Relaxed structures from a DFT study of interstitial O at the 90° Shockley partial in Si (Fd-3m)

They can include metastable forms and reference structures, such as a clean host or a free molecule. Learned potentials proposed many of the starting structures, and made any amorphous part.

The defect in the dipole's cell (OSi576), relaxed in r2SCAN:
577
Lattice="18.8602 -18.9094 0.0129 21.0645 18.9094 -0.0214 0 0 15.3992" pbc="T T T"
Si 19.639 -16.148 0.017
Si 21.827 -15.347 0.019
Si 15.068 -12.997 0.015
Si 21.737 -12.99 0.013
Si 17.29 -12.202 0.017
Si 23.922 -12.16 0.012
Si 10.549 -9.862 0.019
Si 17.262 -9.836 0.013
Si 23.899 -9.819 0.008
Si 19.488 -9.051 0.012
Si 19.522 -6.69 0.012
Si 8.26 -5.882 0.011
Si 15.072 -5.896 0.006
Si 21.75 -5.9 0.008
Si 28.338 -5.921 0.019
Si 28.385 -3.571 0.023
Si 15.171 -3.53 0.005
Si 21.864 -3.54 0.007
Si 3.68 -2.755 0.019
Si 17.446 -2.757 0.006
Si 24.101 -2.748 -0.001
Si 17.745 -0.407 0.015
Si 1.081 0.398 0.026
Si 19.985 0.398 -0.001
Si 20.259 2.748 0.012
Si 34.007 2.705 0.013
Si 7.338 2.79 0.001
Si 13.744 2.892 0.017
Si 22.507 3.548 0.016
Si 36.218 3.548 0.003
Si 15.953 3.602 0.009
Si 29.361 5.832 0.03
Si 16.016 5.937 0.01
Si 22.616 5.906 0.011
Si 31.607 6.647 0.003
Si 18.226 6.71 0.006
Si 24.86 6.685 0.017
Si 11.644 9.059 -0.012
Si 18.249 9.056 0.005
Si 24.891 9.051 0.008
Si 13.851 9.819 0.023
Si 27.128 9.83 0.018
Si 20.456 9.851 0.001
Si 20.422 12.207 -0.005
Si 27.103 12.206 0.003
Si 16.021 12.941 -0.016
Si 22.63 12.999 -0.004
Si 22.536 15.357 -0.009
Si 18.104 16.135 -0.015
Si 30.6 -2.861 0.139
Si 3.347 -0.396 0.079
Si 7.629 0.428 0.071
Si 26.707 0.482 0.108
Si 26.969 2.808 0.063
Si 29.315 3.437 0.063
Si 13.829 12.151 0.052
Si 13.349 0.61 0.264
Si 31.109 -0.613 0.641
Si 11.135 0.615 1.255
Si 33.32 -0.604 1.647
Si 11.721 -3.423 1.806
Si 10.578 2.866 1.76
Si 16.321 -16.145 1.939
Si 18.522 -15.343 1.943
Si 18.422 -12.987 1.938
Si 25.023 -12.959 1.922
Si 13.895 -12.254 1.939
Si 20.629 -12.197 1.937
Si 13.893 -9.862 1.931
Si 20.598 -9.841 1.933
Si 27.187 -9.82 1.905
Si 16.133 -9.062 1.94
Si 29.405 -9.096 1.922
Si 9.432 -9.037 1.946
Si 22.806 -9.041 1.934
Si 29.4 -6.776 1.925
Si 16.169 -6.685 1.942
Si 22.835 -6.691 1.933
Si 9.436 -6.633 1.932
Si 18.416 -5.906 1.938
Si 25.05 -5.909 1.925
Si 11.688 -5.822 1.87
Si 25.138 -3.557 1.931
Si 4.835 -3.532 1.948
Si 18.524 -3.542 1.941
Si 33.746 -2.893 1.918
Si 14.06 -2.702 1.909
Si 20.777 -2.749 1.931
Si 21.046 -0.394 1.925
Si 23.316 0.4 1.881
Si 37.709 0.404 1.906
Si 4.074 2.762 1.933
Si 16.967 2.753 1.938
Si 23.605 2.754 1.941
Si 32.726 3.386 1.932
Si 19.192 3.546 1.938
Si 6.225 3.608 1.905
Si 12.712 3.727 1.922
Si 32.718 5.802 1.923
Si 19.297 5.902 1.932
Si 12.735 6.034 1.929
Si 14.951 6.734 1.934
Si 21.52 6.701 1.934
Si 8.341 6.767 1.861
Si 28.267 9.036 1.944
Si 14.956 9.061 1.942
Si 21.555 9.061 1.929
Si 17.154 9.847 1.928
Si 23.779 9.852 1.931
Si 17.119 12.19 1.922
Si 23.755 12.216 1.925
Si 19.31 12.99 1.92
Si 25.979 13.011 1.928
Si 19.213 15.34 1.91
Si 21.397 16.145 1.914
Si 21.08 18.504 1.922
Si 31.594 -6.016 2.012
Si 27.349 -2.776 1.957
Si 7.058 -2.705 1.956
Si 14.532 -0.374 2.01
Si 27.575 -0.418 2.03
Si 4.478 0.415 1.999
Si 16.75 0.399 1.962
Si 30.375 2.647 2.04
Si 25.873 3.565 1.994
Si 25.972 5.921 1.96
Si 28.248 6.639 1.97
Si 31.576 -3.691 2.073
Si 6.791 -0.339 2.106
Si 29.797 0.339 2.323
Si 11.234 -0.342 3.463
Si 34.255 0.337 3.657
Si 9.467 3.682 3.695
Si 26.09 -9.07 3.837
Si 12.776 -9.03 3.848
Si 26.094 -6.743 3.848
Si 12.793 -6.63 3.826
Si 28.31 -6.042 3.849
Si 10.66 -2.648 3.754
Si 24.283 -0.401 3.847
Si 36.567 -0.416 3.774
Si 1.102 0.406 3.842
Si 33.985 2.702 3.826
Si 13.685 2.779 3.827
Si 36.208 3.532 3.834
Si 9.45 6.006 3.762
Si 11.642 6.77 3.849
Si 18.239 9.038 3.849
Si 20.414 12.196 3.846
Si 27.146 12.258 3.85
Si 22.62 12.989 3.847
Si 22.52 15.345 3.838
Si 18.109 16.147 3.831
Si 19.645 -16.145 3.867
Si 21.831 -15.341 3.869
Si 15.063 -13.011 3.859
Si 21.733 -12.991 3.862
Si 17.287 -12.213 3.861
Si 23.926 -12.194 3.857
Si 10.547 -9.868 3.866
Si 23.89 -9.851 3.855
Si 17.263 -9.848 3.859
Si 19.488 -9.06 3.858
Si 19.522 -6.7 3.858
Si 15.056 -5.87 3.865
Si 21.747 -5.904 3.857
Si 8.323 -5.8 3.866
Si 28.331 -3.734 3.854
Si 34.818 -3.61 3.868
Si 15.13 -3.493 3.87
Si 21.849 -3.548 3.855
Si 8.311 -3.386 3.855
Si 3.656 -2.764 3.863
Si 24.075 -2.757 3.854
Si 17.425 -2.743 3.868
Si 3.334 -0.404 3.869
Si 17.721 -0.393 3.926
Si 13.432 0.423 3.901
Si 19.99 0.399 3.88
Si 26.492 0.389 3.883
Si 26.976 2.717 3.914
Si 20.264 2.751 3.865
Si 7.293 2.892 3.856
Si 15.902 3.549 3.858
Si 22.51 3.549 3.864
Si 29.353 5.827 3.923
Si 15.995 5.9 3.857
Si 22.623 5.914 3.859
Si 31.607 6.636 3.858
Si 18.208 6.687 3.855
Si 24.861 6.718 3.875
Si 11.639 9.09 3.853
Si 24.903 9.085 3.862
Si 13.858 9.811 3.872
Si 20.445 9.84 3.854
Si 27.149 9.867 3.861
Si 13.844 12.133 3.899
Si 16.021 12.956 3.855
Si 30.466 -2.875 4.009
Si 29.319 3.427 3.989
Si 7.703 0.603 4.123
Si 29.917 -0.622 4.523
Si 9.906 0.606 5.124
Si 27.716 -0.615 5.565
Si 10.444 2.85 5.627
Si 11.711 -3.434 5.74
Si 33.43 -0.429 5.693
Si 37.696 0.396 5.697
Si 8.356 6.746 5.713
Si 21.101 18.512 5.739
Si 16.298 -16.154 5.784
Si 18.506 -15.356 5.791
Si 18.412 -12.997 5.79
Si 25.022 -12.945 5.795
Si 13.94 -12.206 5.784
Si 20.621 -12.207 5.788
Si 20.588 -9.852 5.786
Si 13.915 -9.83 5.772
Si 27.195 -9.831 5.757
Si 22.796 -9.06 5.779
Si 29.401 -9.071 5.789
Si 9.429 -9.045 5.792
Si 16.151 -9.048 5.782
Si 16.182 -6.681 5.779
Si 22.819 -6.713 5.782
Si 29.401 -6.749 5.793
Si 9.434 -6.644 5.788
Si 31.607 -6.01 5.831
Si 18.426 -5.906 5.782
Si 25.03 -5.944 5.774
Si 11.682 -5.831 5.765
Si 25.093 -3.608 5.78
Si 4.818 -3.548 5.781
Si 18.533 -3.547 5.782
Si 27.304 -2.899 5.764
Si 20.782 -2.75 5.783
Si 33.708 -2.795 5.771
Si 7.028 -2.707 5.771
Si 14.019 -2.696 5.819
Si 21.054 -0.4 5.801
Si 4.316 0.409 5.821
Si 16.587 0.406 5.849
Si 23.288 0.407 5.788
Si 16.951 2.748 5.789
Si 4.077 2.773 5.782
Si 23.594 2.758 5.794
Si 19.184 3.541 5.786
Si 25.866 3.543 5.812
Si 32.858 3.507 5.786
Si 6.234 3.629 5.8
Si 12.658 3.579 5.753
Si 12.704 5.923 5.758
Si 19.292 5.9 5.782
Si 25.967 5.908 5.797
Si 32.784 5.881 5.777
Si 14.917 6.687 5.781
Si 21.518 6.694 5.784
Si 28.226 6.671 5.817
Si 14.941 9.025 5.79
Si 21.553 9.054 5.779
Si 28.257 9.056 5.792
Si 17.146 9.814 5.773
Si 23.775 9.849 5.786
Si 17.124 12.156 5.765
Si 23.747 12.21 5.775
Si 19.307 12.989 5.768
Si 25.971 12.997 5.773
Si 19.22 15.346 5.758
Si 21.406 16.149 5.763
Si 31.585 -3.688 5.875
Si 6.525 -0.373 5.883
Si 14.265 -0.335 5.949
Si 30.635 2.679 5.89
Si 31.25 0.371 6.146
Si 9.813 -0.373 7.31
Si 26.776 0.333 7.543
Si 10.409 -2.681 7.597
Si 24.452 -0.409 7.646
Si 34.522 0.37 7.591
Si 9.463 3.673 7.587
Si 9.441 5.995 7.639
Si 19.638 -16.149 7.718
Si 21.826 -15.348 7.719
Si 15.071 -12.996 7.715
Si 21.737 -12.991 7.713
Si 17.292 -12.201 7.716
Si 23.922 -12.162 7.711
Si 10.549 -9.863 7.718
Si 17.262 -9.836 7.713
Si 23.899 -9.821 7.707
Si 12.785 -9.052 7.699
Si 19.488 -9.052 7.711
Si 26.107 -9.042 7.683
Si 12.815 -6.666 7.676
Si 19.521 -6.691 7.712
Si 26.13 -6.703 7.697
Si 8.259 -5.882 7.712
Si 15.071 -5.896 7.706
Si 21.749 -5.901 7.708
Si 28.345 -5.944 7.715
Si 28.394 -3.6 7.717
Si 34.82 -3.637 7.667
Si 8.185 -3.508 7.699
Si 15.169 -3.53 7.706
Si 21.856 -3.542 7.71
Si 3.68 -2.755 7.72
Si 17.443 -2.757 7.707
Si 24.091 -2.752 7.702
Si 17.735 -0.407 7.718
Si 36.73 -0.41 7.657
Si 1.079 0.398 7.727
Si 19.972 0.4 7.704
Si 20.257 2.749 7.714
Si 27.024 2.696 7.688
Si 34.017 2.705 7.712
Si 7.338 2.79 7.701
Si 13.742 2.893 7.718
Si 29.333 3.436 7.747
Si 22.507 3.547 7.719
Si 36.225 3.549 7.703
Si 15.951 3.603 7.71
Si 29.361 5.833 7.725
Si 16.014 5.938 7.71
Si 22.615 5.906 7.712
Si 31.609 6.645 7.701
Si 11.647 6.731 7.679
Si 18.224 6.711 7.707
Si 24.858 6.686 7.723
Si 11.647 9.051 7.682
Si 18.247 9.057 7.705
Si 24.89 9.053 7.712
Si 13.855 9.808 7.714
Si 27.127 9.832 7.719
Si 20.454 9.853 7.702
Si 13.838 12.137 7.736
Si 20.421 12.208 7.696
Si 27.103 12.207 7.704
Si 16.026 12.937 7.68
Si 22.628 13.003 7.699
Si 22.535 15.36 7.693
Si 18.112 16.135 7.68
Si 30.609 -2.87 7.833
Si 3.346 -0.396 7.78
Si 7.628 0.428 7.771
Si 13.348 0.611 7.965
Si 31.16 -0.623 8.305
Si 11.134 0.615 8.956
Si 33.344 -0.615 9.346
Si 11.72 -3.424 9.507
Si 10.577 2.866 9.46
Si 16.32 -16.146 9.642
Si 18.521 -15.344 9.644
Si 18.421 -12.988 9.639
Si 25.022 -12.961 9.622
Si 13.897 -12.254 9.639
Si 20.629 -12.197 9.637
Si 13.893 -9.862 9.631
Si 20.598 -9.841 9.633
Si 27.187 -9.825 9.604
Si 16.133 -9.062 9.64
Si 29.409 -9.114 9.617
Si 9.431 -9.041 9.645
Si 22.807 -9.042 9.633
Si 29.41 -6.799 9.616
Si 16.168 -6.686 9.642
Si 22.837 -6.692 9.631
Si 9.435 -6.636 9.632
Si 18.415 -5.907 9.638
Si 25.054 -5.911 9.622
Si 11.687 -5.823 9.57
Si 25.15 -3.558 9.625
Si 4.833 -3.532 9.649
Si 18.52 -3.544 9.642
Si 33.768 -2.903 9.61
Si 20.771 -2.751 9.631
Si 27.371 -2.792 9.642
Si 14.058 -2.702 9.61
Si 21.047 -0.399 9.618
Si 27.631 -0.431 9.553
Si 23.319 0.39 9.572
Si 37.707 0.404 9.611
Si 23.621 2.74 9.63
Si 4.073 2.761 9.633
Si 16.965 2.754 9.64
Si 32.736 3.389 9.628
Si 19.191 3.548 9.639
Si 25.915 3.49 9.641
Si 6.224 3.606 9.604
Si 12.71 3.728 9.623
Si 32.721 5.803 9.622
Si 19.296 5.903 9.633
Si 25.987 5.869 9.634
Si 12.734 6.035 9.63
Si 14.95 6.735 9.635
Si 21.519 6.701 9.635
Si 8.341 6.763 9.56
Si 28.266 9.03 9.642
Si 14.955 9.061 9.642
Si 21.554 9.061 9.63
Si 17.153 9.847 9.628
Si 23.778 9.852 9.633
Si 17.118 12.19 9.623
Si 23.754 12.216 9.626
Si 19.309 12.99 9.621
Si 25.978 13.011 9.629
Si 19.212 15.34 9.61
Si 21.396 16.147 9.615
Si 21.079 18.505 9.625
Si 31.608 -6.048 9.695
Si 31.612 -3.733 9.739
Si 7.057 -2.705 9.657
Si 14.529 -0.374 9.712
Si 4.477 0.415 9.7
Si 16.746 0.4 9.665
Si 30.391 2.651 9.725
Si 28.249 6.63 9.665
Si 6.79 -0.339 9.806
Si 29.841 0.338 9.94
Si 11.233 -0.342 11.164
Si 34.244 0.332 11.369
Si 26.522 0.369 11.423
Si 9.467 3.682 11.395
Si 26.089 -9.074 11.537
Si 12.776 -9.032 11.548
Si 26.095 -6.747 11.546
Si 12.793 -6.632 11.526
Si 28.317 -6.069 11.534
Si 28.366 -3.77 11.524
Si 24.08 -2.762 11.543
Si 10.66 -2.649 11.455
Si 24.306 -0.409 11.526
Si 36.56 -0.417 11.48
Si 1.1 0.406 11.545
Si 33.977 2.699 11.53
Si 13.684 2.781 11.529
Si 36.203 3.53 11.537
Si 9.449 6.006 11.463
Si 20.413 12.196 11.547
Si 27.146 12.254 11.549
Si 22.619 12.989 11.548
Si 22.518 15.345 11.54
Si 18.109 16.146 11.533
Si 19.644 -16.145 11.569
Si 21.83 -15.342 11.57
Si 15.061 -13.013 11.559
Si 21.733 -12.992 11.562
Si 17.285 -12.215 11.562
Si 23.925 -12.196 11.556
Si 10.547 -9.872 11.565
Si 23.89 -9.853 11.554
Si 17.262 -9.849 11.559
Si 19.488 -9.061 11.558
Si 19.523 -6.701 11.557
Si 15.055 -5.87 11.565
Si 21.747 -5.905 11.555
Si 8.322 -5.803 11.565
Si 21.852 -3.55 11.551
Si 34.821 -3.614 11.572
Si 15.13 -3.493 11.571
Si 8.311 -3.388 11.555
Si 3.654 -2.765 11.564
Si 17.424 -2.743 11.568
Si 3.333 -0.404 11.57
Si 17.725 -0.394 11.624
Si 13.43 0.424 11.603
Si 19.997 0.397 11.577
Si 20.271 2.749 11.56
Si 26.992 2.693 11.602
Si 7.293 2.892 11.556
Si 22.522 3.543 11.553
Si 15.901 3.552 11.56
Si 29.355 5.818 11.618
Si 15.993 5.903 11.56
Si 22.628 5.907 11.553
Si 31.606 6.633 11.557
Si 18.207 6.689 11.556
Si 24.874 6.689 11.553
Si 11.642 6.77 11.552
Si 18.237 9.039 11.55
Si 11.639 9.09 11.557
Si 24.909 9.064 11.551
Si 13.858 9.809 11.575
Si 20.444 9.841 11.554
Si 27.15 9.861 11.558
Si 13.845 12.13 11.601
Si 16.021 12.953 11.557
Si 30.521 -2.942 11.663
Si 29.324 3.417 11.679
Si 7.702 0.603 11.823
Si 30.03 -0.689 12.071
Si 9.906 0.607 12.824
Si 27.847 -0.736 12.961
Si 10.444 2.85 13.328
Si 11.711 -3.434 13.44
Si 27.321 -2.946 13.427
Si 33.4 -0.43 13.405
Si 37.691 0.395 13.4
Si 8.356 6.747 13.413
Si 21.098 18.512 13.441
Si 16.295 -16.155 13.486
Si 18.504 -15.356 13.492
Si 18.411 -12.998 13.49
Si 25.022 -12.944 13.495
Si 13.934 -12.211 13.484
Si 20.62 -12.208 13.488
Si 20.587 -9.852 13.486
Si 13.913 -9.833 13.471
Si 27.194 -9.829 13.458
Si 22.795 -9.061 13.479
Si 29.399 -9.065 13.493
Si 9.429 -9.047 13.491
Si 16.149 -9.05 13.482
Si 16.182 -6.682 13.478
Si 22.818 -6.715 13.48
Si 29.397 -6.742 13.498
Si 9.434 -6.645 13.487
Si 31.606 -6.013 13.537
Si 18.427 -5.906 13.481
Si 25.029 -5.944 13.472
Si 11.682 -5.832 13.464
Si 25.098 -3.609 13.468
Si 4.818 -3.55 13.48
Si 18.537 -3.547 13.48
Si 20.788 -2.75 13.48
Si 33.708 -2.793 13.475
Si 7.027 -2.708 13.471
Si 14.02 -2.696 13.519
Si 21.073 -0.4 13.491
Si 4.318 0.409 13.521
Si 16.591 0.406 13.548
Si 23.313 0.405 13.475
Si 16.955 2.748 13.486
Si 4.078 2.773 13.482
Si 23.596 2.756 13.49
Si 19.189 3.539 13.481
Si 25.867 3.529 13.503
Si 32.837 3.497 13.489
Si 6.234 3.63 13.5
Si 12.657 3.581 13.455
Si 12.703 5.926 13.462
Si 19.295 5.899 13.479
Si 25.971 5.896 13.487
Si 32.776 5.874 13.478
Si 14.916 6.692 13.485
Si 21.522 6.691 13.479
Si 28.229 6.662 13.514
Si 14.938 9.03 13.497
Si 28.258 9.049 13.49
Si 21.555 9.051 13.476
Si 17.144 9.816 13.476
Si 23.779 9.839 13.476
Si 17.121 12.157 13.469
Si 23.75 12.203 13.47
Si 19.305 12.989 13.47
Si 25.972 12.995 13.471
Si 19.215 15.346 13.462
Si 21.403 16.149 13.465
Si 31.591 -3.693 13.583
Si 6.526 -0.374 13.583
Si 14.268 -0.335 13.648
Si 30.609 2.662 13.593
Si 31.195 0.344 13.837
O 27.855 0.101 14.378
Si 9.813 -0.374 15.009
Si 10.409 -2.681 15.296
Si 34.506 0.371 15.293
Si 9.463 3.675 15.287
Si 9.441 5.997 15.34
Si 12.785 -9.051 15.398
Si 26.107 -9.037 15.383
Si 12.816 -6.666 15.375
Si 26.128 -6.696 15.398
Si 34.809 -3.633 15.377
Si 8.186 -3.509 15.398
Si 24.451 -0.4 15.355
Si 36.717 -0.41 15.358
Si 11.646 6.737 15.381
